Relaxed structures from a DFT study of an O vacancy near the interface of monoclinic HfO2(001) on amorphous SiO2

They can include metastable forms and reference structures, such as a clean host or a free molecule. Learned potentials proposed many of the starting structures, and made any amorphous part.

A reaction's end (H2Hf50O177Si39, charge +2), relaxed in r2SCAN:
268
Lattice="11.4649 0 0 0.1224 11.5557 0 0 0 26.6217" pbc="T T T"
O 0.53 4.068 0.033
O 10.489 1.82 0.085
O 2.886 8.635 0.071
O 7.938 8.838 0.109
O 3.448 11.314 0.082
O 1.189 6.717 0.207
O 6.133 4.159 0.311
O 2.78 2.288 0.499
O 9.637 5.276 0.532
O 0.589 9.291 0.496
O 7.447 0.245 0.615
O 5.482 7.005 0.713
Hf 5.674 11.394 0.666
Hf 3.574 6.774 0.901
Hf 9.997 9 0.957
Hf 0.778 2.223 1.198
Hf 7.751 4.48 1.237
Hf 9.123 0.773 1.38
Hf 4.709 3.18 1.372
Hf 2.401 10.085 1.527
Hf 0.131 5.569 1.564
Hf 6.826 7.981 1.664
O 1.185 0.3 1.767
O 8.299 2.673 1.808
O 3.61 4.907 1.754
O 5.849 9.715 1.884
O 10.632 7.341 2.003
O 5.464 1.44 2.361
O 10.127 10.677 2.395
O 0.905 3.76 2.528
O 7.745 6.152 2.466
O 3.28 8.335 2.552
O 10.809 1.736 2.728
O 8.613 8.654 2.721
O 6.294 4.008 2.839
O 1.646 6.252 2.844
O 3.848 10.951 2.771
O 3.52 2.835 3.21
O 10.315 5.098 3.225
O 8.136 0.54 3.279
O 1.239 9.719 3.26
O 5.867 7.553 3.478
Hf 0.328 11.54 3.629
Hf 7.145 2.274 3.673
Hf 2.616 4.607 3.678
Hf 9.491 6.949 3.695
Hf 4.825 9.33 3.725
Hf 3.975 1.042 4.001
Hf 10.848 3.34 4.128
Hf 1.765 7.919 4.107
Hf 8.663 10.284 4.076
Hf 6.314 5.676 4.164
O 1.933 0.767 4.406
O 8.846 3.028 4.512
O 4.319 5.353 4.5
O 6.649 10.004 4.453
O 11.221 7.537 4.572
O 5.859 1.297 5.029
O 10.541 10.527 5.047
O 1.294 3.623 5.091
O 8.212 5.908 5.126
O 3.637 8.227 5.154
O 11.137 1.447 5.33
O 4.362 10.704 5.342
O 6.601 3.77 5.432
O 2.062 6.066 5.431
O 8.938 8.364 5.38
O 3.592 2.058 5.884
O 1.354 8.973 5.915
O 8.274 11.276 5.926
O 10.489 4.372 5.957
O 5.949 6.596 6.051
Hf 1.591 1.722 6.246
Hf 10.846 8.611 6.319
Hf 6.276 10.94 6.271
Hf 8.483 4.037 6.352
Hf 3.928 6.338 6.368
Hf 9.896 0.394 6.685
Hf 5.308 2.728 6.705
Hf 3.098 9.635 6.719
Hf 0.764 5.055 6.759
Hf 7.695 7.323 6.773
O 8.935 2.198 7.123
O 6.707 9.102 7.114
O 2.151 11.44 7.055
O 4.398 4.536 7.189
O 11.321 6.857 7.249
O 6.196 1.031 7.649
O 1.654 3.348 7.701
O 10.87 10.26 7.66
O 8.562 5.641 7.791
O 3.991 7.947 7.771
O 0.102 1.277 7.93
O 4.767 10.501 7.923
O 9.34 8.184 8.044
O 7.024 3.593 8.104
O 2.442 5.902 8.069
O 8.812 0.049 8.529
O 4.235 2.398 8.52
O 1.989 9.283 8.52
O 11.135 4.693 8.595
O 6.635 7 8.709
Hf 7.921 1.828 8.906
Hf 5.646 8.784 8.919
Hf 1.082 11.103 8.854
Hf 3.33 4.197 8.979
Hf 10.232 6.502 9.048
Hf 4.671 0.57 9.232
Hf 0.209 2.885 9.297
Hf 9.383 9.797 9.344
Hf 2.476 7.539 9.44
Hf 7.096 5.199 9.472
O 2.685 0.213 9.705
O 7.381 9.544 9.725
O 9.661 2.438 9.802
O 5.099 4.784 9.969
O 0.517 7.067 9.965
O 6.525 0.859 10.235
O 11.245 10.13 10.229
O 2.027 3.166 10.303
O 8.967 5.41 10.436
O 4.407 7.714 10.396
O 5.1 10.213 10.503
O 0.439 0.998 10.551
O 2.825 5.615 10.677
O 9.668 7.946 10.736
O 7.396 3.306 10.765
O 4.252 1.654 11.028
O 11.296 3.954 11.166
O 2.081 8.809 11.15
O 8.938 11.033 11.194
Hf 2.277 1.215 11.528
Hf 9.368 3.625 11.486
O 6.684 6.146 11.528
Hf 7.031 10.484 11.526
Hf 4.681 5.966 11.648
Hf 5.961 2.269 11.723
Hf 0.095 8.162 11.751
Hf 10.784 11.44 11.818
Hf 3.803 9.48 11.899
Hf 1.551 4.617 12.061
Hf 8.348 7.068 12.349
O 7.503 8.806 12.36
O 3.049 11.177 12.406
O 5.082 3.884 12.675
O 1.431 6.868 12.722
O 9.598 1.806 12.77
O 2.538 2.928 12.825
O 10.998 9.755 12.755
O 7.137 1.105 12.855
O 4.004 7.736 13.014
O 0.662 0.629 13.147
O 10.379 6.802 13.065
O 5.556 10.635 13.05
O 9.16 4.606 13.217
O 3.294 5.402 13.326
O 4.678 1.616 13.625
Si 3.944 3.137 13.619
O 0.374 4.644 13.637
Si 8.485 1.149 13.729
Si 2.744 6.904 13.673
Si 10.437 5.361 13.936
Si 5.088 0.116 14.231
H 8.938 11.362 14.174
O 8.084 6.923 14.341
O 1.692 9.822 14.3
Si 0.95 11.299 14.49
O 3.717 3.466 15.141
O 2.424 7.446 15.165
O 4.161 10.973 15.198
O 10.972 11.037 15.215
O 6.322 0.452 15.262
O 8.176 2.049 15.257
H 8.668 2.878 15.406
O 9.107 9.093 15.446
O 10.253 5.143 15.544
O 1.746 0.51 15.601
Si 1.718 8.841 15.616
Si 8.312 7.685 15.736
O 0.181 8.638 16.047
Si 10.447 9.741 16.066
Si 6.771 1.568 16.306
Si 3.042 11.206 16.334
O 5.927 2.922 16.422
O 6.882 7.928 16.423
Si 4.485 3.733 16.521
O 4.665 5.321 16.643
O 2.505 9.718 16.746
O 9.146 6.916 16.922
Si 10.271 5.765 17.05
O 0.258 6.373 17.401
O 3.536 0.502 17.547
O 4.644 7.845 17.617
O 10.141 10.226 17.554
O 7.143 0.94 17.717
O 3.536 3.152 17.664
Si 6.167 8.415 17.774
O 6.399 10.012 17.798
Si 4.245 6.293 17.889
O 2.692 6.15 18.208
O 9.986 4.68 18.254
Si 3.099 1.804 18.434
O 1.516 1.74 18.681
Si 1.193 6.385 18.722
Si 7.007 11.185 18.726
O 5.133 5.718 19.106
Si 10.029 10.645 19.102
O 6.706 7.812 19.193
O 10.76 0.431 19.328
O 8.442 10.866 19.394
O 1.113 7.788 19.491
Si 10.728 4.402 19.717
O 0.673 5.204 19.692
Si 0.395 1.49 19.836
O 3.952 1.811 19.782
O 5.868 11.426 19.826
O 11.039 2.856 20.009
Si 6.211 6.5 20.02
O 10.659 9.497 20.045
O 7.456 5.537 20.313
O 1.794 10.113 20.44
Si 0.656 8.944 20.496
Si 4.792 0.814 20.729
O 9.837 4.895 20.969
O 1.166 0.987 21.184
O 5.446 6.823 21.421
O 5.861 1.69 21.546
Si 8.356 5.048 21.569
Si 2.173 11.219 21.582
O 3.778 11.54 21.562
O 5.233 4.19 21.925
O 0.553 8.438 22.034
O 7.758 3.618 22.118
Si 6.263 3.015 22.366
Si 5.029 5.694 22.51
O 8.314 6.204 22.722
O 1.685 10.587 23.013
O 3.537 5.806 23.057
Si 0.733 9.294 23.399
O 5.991 5.819 23.807
O 6.074 2.519 23.905
O 10.759 9.762 23.947
Si 7.376 6.592 24.004
O 10.141 0.667 24.308
O 1.69 4.696 24.337
O 7.092 8.152 24.267
O 11.245 2.961 24.392
Si 3.209 5.171 24.521
O 8.271 10.4 24.493
O 3.544 1.419 24.572
O 1.334 8.367 24.579
O 10.677 5.468 24.747
Si 9.804 10.739 24.789
Si 4.811 2.435 24.89
O 4.118 3.883 24.924
Si 0.322 4.342 25.042
Si 11.094 1.589 25.184
O 8.11 6.003 25.335
Si 7.265 9.405 25.291
O 1.13 1.054 25.661
O 3.456 6.227 25.665
O 5.931 10.188 25.714
Si 9.664 6.185 25.775
Si 2.765 1.083 25.958
O 10.13 7.692 26.007
Si 1.386 8.195 26.178
O 5.217 1.825 26.363
O 9.972 10.748 26.412

A reaction's end (H2Hf50O177Si39, charge +2), relaxed in r2SCAN:
268
Lattice="11.4649 0 0 0.1224 11.5557 0 0 0 26.6217" pbc="T T T"
O 10.454 1.821 0.048
O 2.862 8.625 0.044
O 7.916 8.847 0.095
O 3.417 11.297 0.062
O 1.167 6.706 0.181
O 6.061 4.142 0.26
O 2.739 2.269 0.469
O 9.63 5.25 0.535
O 0.563 9.277 0.462
O 7.422 0.253 0.561
Hf 5.651 11.392 0.602
O 5.454 6.992 0.702
Hf 3.541 6.76 0.861
Hf 9.967 9.001 0.927
Hf 0.739 2.214 1.165
Hf 7.686 4.491 1.17
Hf 9.085 0.785 1.344
Hf 4.649 3.168 1.329
Hf 0.095 5.562 1.533
Hf 2.363 10.074 1.5
Hf 6.786 7.997 1.638
O 1.146 0.295 1.746
O 3.548 4.894 1.717
O 8.249 2.688 1.766
O 5.79 9.727 1.848
O 10.594 7.34 1.976
O 5.413 1.436 2.328
O 7.699 6.154 2.417
O 10.075 10.683 2.358
O 0.855 3.753 2.5
O 3.234 8.331 2.525
O 10.763 1.73 2.704
O 8.569 8.659 2.709
O 6.241 4.017 2.782
O 1.596 6.251 2.82
O 3.779 10.943 2.774
O 8.08 0.546 3.235
O 3.464 2.828 3.186
O 10.28 5.103 3.211
O 1.178 9.711 3.224
O 5.834 7.57 3.457
Hf 7.076 2.277 3.623
Hf 2.557 4.603 3.645
Hf 0.279 11.531 3.602
Hf 9.447 6.95 3.662
Hf 4.775 9.335 3.704
Hf 3.907 1.039 3.981
Hf 8.609 10.301 4.05
Hf 10.794 3.338 4.097
Hf 6.264 5.678 4.109
Hf 1.712 7.919 4.071
O 1.869 0.753 4.404
O 4.261 5.373 4.442
O 6.593 10.029 4.43
O 8.788 3.002 4.486
O 11.163 7.553 4.547
O 5.795 1.302 5.01
O 10.478 10.548 5.02
O 1.238 3.617 5.069
O 8.152 5.918 5.075
O 3.573 8.236 5.119
O 11.085 1.468 5.332
O 4.307 10.71 5.336
O 6.527 3.765 5.362
O 1.993 6.056 5.394
O 8.889 8.377 5.38
O 3.521 2.042 5.867
O 10.42 4.372 5.916
O 1.29 8.984 5.88
O 8.21 11.32 5.899
O 5.892 6.576 6.015
Hf 1.529 1.72 6.251
Hf 8.412 4.044 6.29
Hf 3.867 6.327 6.308
Hf 10.794 8.598 6.304
Hf 6.212 10.962 6.253
Hf 9.83 0.439 6.66
Hf 5.239 2.729 6.668
Hf 0.695 5.023 6.72
Hf 7.626 7.332 6.735
Hf 3.027 9.655 6.69
O 4.277 4.507 7.123
O 6.623 9.11 7.055
O 2.072 11.454 7.077
O 8.925 2.269 7.175
O 11.219 6.809 7.194
O 10.786 10.289 7.626
O 6.133 1.046 7.664
O 1.56 3.33 7.698
O 8.477 5.641 7.725
O 3.912 7.944 7.709
O 4.697 10.518 7.939
O 11.471 1.264 7.984
O 6.914 3.611 7.985
O 2.358 5.886 8.001
O 9.294 8.16 8.082
O 8.727 0.114 8.486
O 4.156 2.393 8.508
O 1.902 9.275 8.456
O 11.037 4.642 8.591
O 6.554 7.019 8.646
Hf 7.808 1.899 8.906
Hf 3.2 4.161 8.93
Hf 5.575 8.79 8.873
Hf 1.011 11.097 8.887
Hf 10.148 6.436 9.013
Hf 9.327 9.897 9.231
Hf 4.625 0.598 9.28
Hf 2.417 7.508 9.306
Hf 0.035 2.833 9.384
Hf 6.955 5.18 9.36
O 7.352 9.486 9.615
O 2.633 0.179 9.736
O 4.945 4.921 9.819
O 0.43 7.113 9.826
O 9.498 2.411 10.009
O 11.172 10.008 10.205
O 6.528 0.854 10.278
O 1.884 3.123 10.309
O 8.804 5.351 10.319
O 4.297 7.73 10.313
O 5.091 10.199 10.532
O 0.335 0.914 10.613
O 7.158 3.345 10.578
O 2.656 5.603 10.625
O 4.219 1.679 11.048
O 9.631 7.732 11.018
O 2.021 8.89 10.991
O 8.918 10.903 11.055
O 11.108 3.926 11.236
Hf 7.035 10.424 11.414
Hf 0.097 8.323 11.54
Hf 2.249 1.163 11.564
Hf 9.066 3.75 11.554
Hf 4.568 5.93 11.576
O 6.581 6.13 11.551
Hf 3.692 9.399 11.795
Hf 5.981 2.177 11.852
Hf 1.415 4.548 11.986
Hf 10.624 11.404 12.023
Hf 8.189 7.092 12.375
O 7.106 8.762 12.375
O 3.24 11.166 12.413
O 4.953 3.971 12.484
O 1.194 6.992 12.684
O 6.084 0.129 12.836
O 2.466 2.926 12.822
O 10.917 9.67 12.805
O 3.829 7.684 12.916
O 7.721 2.631 12.975
O 9.391 5.284 13
O 0.748 0.551 13.099
O 3.109 5.382 13.218
O 9.268 0.616 13.412
Si 3.858 3.362 13.578
Si 2.545 6.878 13.594
O 4.71 1.893 13.705
O 10.038 3.023 13.731
O 0.473 4.767 13.723
Si 8.806 1.994 14.066
Si 10.416 4.584 14.13
Si 5.312 0.453 14.236
O 1.741 9.756 14.225
O 8.421 7.257 14.325
Si 1.099 11.275 14.466
O 4.441 10.943 14.904
O 3.752 3.716 15.109
O 2.368 7.367 15.118
O 11.18 11.091 15.279
O 2.04 0.473 15.432
O 6.397 0.69 15.364
O 8.362 2.169 15.619
Si 1.83 8.827 15.585
O 10.207 4.811 15.7
O 9.263 9.259 15.748
Si 8.549 7.798 15.834
Si 3.357 11.154 16.119
O 0.359 8.741 16.22
Si 10.656 9.888 16.24
Si 6.968 1.777 16.404
O 5.966 3.053 16.486
Si 4.511 3.793 16.531
O 7.089 7.873 16.505
O 2.836 9.673 16.545
H 0.059 2.116 16.701
H 10.835 2.393 16.712
O 4.647 5.378 16.742
O 9.397 6.889 16.885
Si 10.391 5.639 17.096
O 0.431 6.195 17.337
O 3.777 0.471 17.353
O 3.512 3.095 17.583
O 4.805 7.89 17.655
O 10.486 10.473 17.705
O 7.124 1.057 17.833
Si 6.334 8.435 17.812
O 6.565 10.031 17.764
Si 4.337 6.368 17.981
Si 3.221 1.685 18.316
O 10.08 4.719 18.412
O 2.794 6.327 18.384
O 1.657 1.475 18.645
Si 1.24 6.505 18.717
Si 7.082 11.236 18.72
O 5.255 5.769 19.164
Si 10.125 10.831 19.228
O 6.844 7.855 19.257
O 1.006 7.991 19.29
O 8.523 10.942 19.384
O 10.747 0.652 19.576
O 4.075 1.7 19.665
Si 10.883 4.492 19.84
O 0.692 5.491 19.844
Si 0.587 1.539 19.884
O 5.95 11.307 19.861
O 11.491 3.027 20.028
Si 6.342 6.539 20.074
O 10.702 9.682 20.202
O 7.586 5.571 20.372
O 1.885 10.156 20.438
Si 0.699 9.033 20.468
Si 4.886 0.759 20.692
O 9.926 4.787 21.109
O 1.342 1.037 21.242
O 5.938 1.692 21.472
O 5.556 6.836 21.475
Si 8.428 5.014 21.639
Si 2.286 11.229 21.606
O 3.891 11.53 21.591
O 5.258 4.184 21.883
O 0.657 8.43 21.98
O 7.777 3.601 22.161
Si 6.275 3.001 22.334
Si 5.061 5.676 22.497
O 8.356 6.152 22.814
O 3.555 5.801 23.013
O 1.762 10.568 23.017
Si 0.782 9.283 23.355
O 5.988 5.745 23.828
O 6.018 2.485 23.86
O 10.802 9.768 23.889
Si 7.358 6.536 24.046
O 10.112 0.658 24.272
O 1.647 4.752 24.286
O 7.065 8.098 24.284
O 11.255 2.945 24.358
O 8.286 10.337 24.437
O 3.491 1.388 24.538
Si 3.184 5.173 24.468
O 1.328 8.335 24.549
O 10.62 5.434 24.735
Si 9.814 10.711 24.735
Si 4.755 2.413 24.84
O 4.048 3.854 24.872
Si 0.302 4.338 25.006
Si 11.067 1.577 25.148
Si 7.26 9.383 25.257
O 8.056 5.962 25.412
O 1.09 1.024 25.647
O 3.447 6.213 25.628
O 5.929 10.185 25.66
Si 9.635 6.159 25.779
Si 2.725 1.059 25.93
O 10.09 7.672 25.984
Si 1.364 8.183 26.146
O 5.165 1.808 26.318
O 9.961 10.73 26.363
O 0.523 4.06 26.618

A reaction's end (H2Hf50O177Si39, charge +2), relaxed in r2SCAN:
268
Lattice="11.4649 0 0 0.1224 11.5557 0 0 0 26.6217" pbc="T T T"
O 10.515 1.853 0.101
O 0.536 4.096 0.052
O 2.924 8.658 0.093
O 7.975 8.853 0.086
O 3.475 11.347 0.075
O 1.211 6.75 0.234
O 6.213 4.173 0.293
O 2.826 2.322 0.506
O 9.674 5.341 0.498
O 0.634 9.337 0.516
O 7.492 0.291 0.603
Hf 5.726 11.427 0.636
O 5.507 7.035 0.748
Hf 3.597 6.806 0.957
Hf 10.04 9.042 0.958
Hf 0.817 2.265 1.198
Hf 7.817 4.524 1.228
Hf 4.773 3.213 1.345
Hf 9.166 0.808 1.381
Hf 2.455 10.132 1.528
Hf 0.167 5.605 1.565
Hf 6.875 8.023 1.648
O 1.231 0.341 1.762
O 8.368 2.724 1.82
O 3.674 4.924 1.76
O 5.911 9.767 1.883
O 10.682 7.385 2.006
O 5.53 1.492 2.354
O 7.802 6.208 2.45
O 10.185 10.727 2.407
O 0.967 3.808 2.534
O 3.345 8.398 2.57
O 10.867 1.786 2.736
O 8.665 8.71 2.718
O 6.358 4.065 2.821
O 1.728 6.308 2.817
O 3.908 11.009 2.767
O 3.603 2.889 3.221
O 10.355 5.14 3.217
O 8.18 0.587 3.268
O 1.303 9.775 3.273
O 5.943 7.624 3.483
Hf 0.277 0.042 3.63
Hf 7.21 2.335 3.659
Hf 2.691 4.656 3.665
Hf 9.554 7.011 3.691
Hf 4.903 9.395 3.718
Hf 4.045 1.096 3.996
Hf 10.922 3.393 4.127
Hf 6.383 5.736 4.139
Hf 1.833 7.97 4.102
Hf 8.742 10.347 4.073
O 2.003 0.85 4.387
O 8.924 3.045 4.538
O 4.383 5.446 4.468
O 6.729 10.065 4.465
O 11.288 7.594 4.572
O 5.933 1.364 5.036
O 10.617 10.59 5.047
O 1.369 3.68 5.089
O 8.277 5.976 5.1
O 3.713 8.293 5.149
O 11.215 1.513 5.337
O 4.443 10.768 5.339
O 6.674 3.84 5.387
O 2.125 6.127 5.411
O 9.019 8.443 5.382
O 3.672 2.097 5.905
O 10.567 4.472 5.931
O 1.441 9.014 5.922
O 8.359 11.396 5.91
O 6.022 6.673 6.035
Hf 1.67 1.801 6.236
Hf 8.562 4.117 6.322
Hf 3.997 6.43 6.337
Hf 10.931 8.692 6.317
Hf 6.365 11.025 6.259
Hf 9.984 0.467 6.694
Hf 5.398 2.813 6.684
Hf 0.84 5.124 6.745
Hf 7.756 7.417 6.75
Hf 3.187 9.702 6.704
O 2.187 11.485 6.991
O 4.445 4.601 7.111
O 6.825 9.219 7.131
O 9.141 2.337 7.227
O 11.418 6.939 7.266
O 10.967 10.345 7.633
O 6.338 1.124 7.669
O 1.721 3.429 7.69
O 8.639 5.745 7.731
O 4.078 8.029 7.76
O 4.875 10.602 7.919
O 0.186 1.353 7.951
O 7.119 3.686 7.989
O 2.513 5.994 8.034
O 9.424 8.263 8.072
O 8.874 0.12 8.526
O 4.405 2.522 8.543
O 2.093 9.372 8.529
O 11.177 4.754 8.6
O 6.72 7.129 8.659
Hf 1.214 11.191 8.813
Hf 8.024 1.942 8.915
Hf 3.431 4.305 8.926
Hf 5.723 8.89 8.927
Hf 10.343 6.608 9.044
Hf 4.884 0.678 9.226
Hf 0.266 2.958 9.311
Hf 7.183 5.302 9.346
Hf 2.57 7.605 9.44
Hf 9.39 9.878 9.355
O 2.858 0.407 9.536
O 5.193 5.019 9.813
O 7.431 9.586 9.815
O 0.595 7.133 10.024
O 9.746 2.282 10.109
O 2.106 3.283 10.239
O 11.27 10.335 10.157
O 6.742 0.923 10.298
O 9.043 5.513 10.306
O 4.479 7.847 10.385
O 0.646 1.139 10.543
O 7.424 3.45 10.543
O 5.156 10.329 10.546
O 2.938 5.678 10.619
O 9.812 8.058 10.857
O 4.522 1.693 11.042
O 2.128 8.85 11.127
O 11.331 3.961 11.191
O 8.985 11.057 11.208
Hf 2.565 1.354 11.35
Hf 9.318 3.879 11.465
O 6.84 6.279 11.507
Hf 10.658 0.145 11.554
Hf 4.848 6.032 11.573
Hf 7.035 10.53 11.664
Hf 6.304 2.278 11.837
Hf 0.251 8.241 11.827
Hf 3.831 9.568 11.923
Hf 1.627 4.66 11.971
O 2.774 11.206 12.223
O 5.251 4.003 12.474
Hf 8.454 7.177 12.486
O 7.553 8.909 12.529
O 1.583 6.793 12.592
O 11.293 10.125 12.646
O 2.675 2.982 12.74
O 8.277 2.732 12.88
O 7.123 0.636 13.015
O 9.41 5.103 13.042
O 4.06 7.727 12.964
O 5.267 10.656 13.125
O 3.45 5.329 13.244
O 10.61 7.185 13.323
O 0.26 0.704 13.381
Si 4.085 3.394 13.51
O 4.962 1.868 13.551
O 0.498 4.749 13.6
Si 2.857 6.819 13.606
H 9.515 0.738 13.831
Si 8.247 1.457 13.898
H 0.415 1.438 13.99
Si 10.669 5.627 13.974
O 1.496 9.327 14.072
Si 4.909 0.309 14.205
Si 0.433 10.671 14.199
O 8.024 6.912 14.395
O 3.422 0.221 14.778
O 10.504 10.286 14.969
O 3.823 3.563 15.057
O 2.48 7.182 15.124
O 7.864 1.825 15.414
O 5.869 0.273 15.494
Si 1.847 8.627 15.535
O 1.177 11.409 15.525
O 10.502 5.375 15.557
Si 8.106 7.271 15.964
Si 2.699 11.204 16.024
O 9.228 8.411 16.199
O 2.933 9.601 16.221
O 0.459 8.559 16.335
Si 10.493 9.371 16.31
Si 6.601 1.408 16.395
O 6.661 7.755 16.452
Si 4.34 3.609 16.58
O 5.7 2.723 16.663
O 4.551 5.173 16.874
O 8.544 6.065 16.978
Si 10.06 5.522 17.127
O 3.003 0.385 17.366
O 3.162 3.014 17.501
O 4.384 7.738 17.612
O 10.37 10.291 17.61
O 7.032 0.755 17.79
O 11.126 6.547 17.799
Si 5.907 8.299 17.764
O 6.176 9.884 17.805
O 2.318 6.108 17.968
Si 3.925 6.216 17.953
O 10.085 4.241 18.146
Si 2.81 1.671 18.328
Si 6.908 10.993 18.733
O 1.28 1.682 18.804
Si 0.941 6.351 18.785
O 6.449 7.707 19.179
Si 9.981 10.528 19.158
O 8.364 10.56 19.3
O 4.622 5.795 19.35
O 3.873 1.565 19.517
O 10.554 0.349 19.612
Si 10.653 4.239 19.705
O 0.587 5.067 19.702
O 1.159 7.673 19.659
O 5.863 11.262 19.929
Si 0.236 1.404 20.017
Si 5.921 6.46 20.06
O 10.617 9.344 20.06
O 7.146 5.434 20.239
O 10.918 2.775 20.288
O 1.721 10.075 20.49
Si 4.714 0.741 20.621
Si 0.62 8.872 20.567
O 9.627 4.933 20.739
O 1.091 0.925 21.317
O 5.686 1.777 21.372
Si 8.18 5.025 21.419
O 5.392 6.878 21.538
O 3.725 11.536 21.547
Si 2.14 11.175 21.626
O 7.667 3.583 22.017
O 5.149 4.237 22.005
O 0.512 8.406 22.113
Si 6.166 3.006 22.28
Si 4.993 5.736 22.61
O 8.202 6.185 22.579
O 1.73 10.531 23.073
O 3.509 5.863 23.166
Si 0.748 9.272 23.452
O 6.045 2.429 23.803
O 5.985 5.855 23.886
Si 7.394 6.611 23.934
O 10.792 9.774 24.012
O 7.147 8.181 24.218
O 10.169 0.691 24.317
O 11.19 3.012 24.415
O 1.757 4.575 24.392
O 8.3 10.439 24.497
O 3.544 1.443 24.568
Si 3.237 5.148 24.595
O 1.36 8.341 24.616
O 10.791 5.558 24.742
Si 9.83 10.771 24.807
Si 4.841 2.42 24.857
O 4.21 3.894 24.956
Si 0.345 4.36 25.055
Si 11.102 1.629 25.193
O 8.207 6.043 25.225
Si 7.301 9.415 25.264
O 1.149 1.124 25.673
Si 9.727 6.248 25.736
O 5.968 10.196 25.707
O 3.453 6.188 25.756
Si 2.786 1.12 25.961
O 10.181 7.752 26.009
Si 1.42 8.222 26.209
O 5.265 1.832 26.334
O 9.995 10.793 26.433
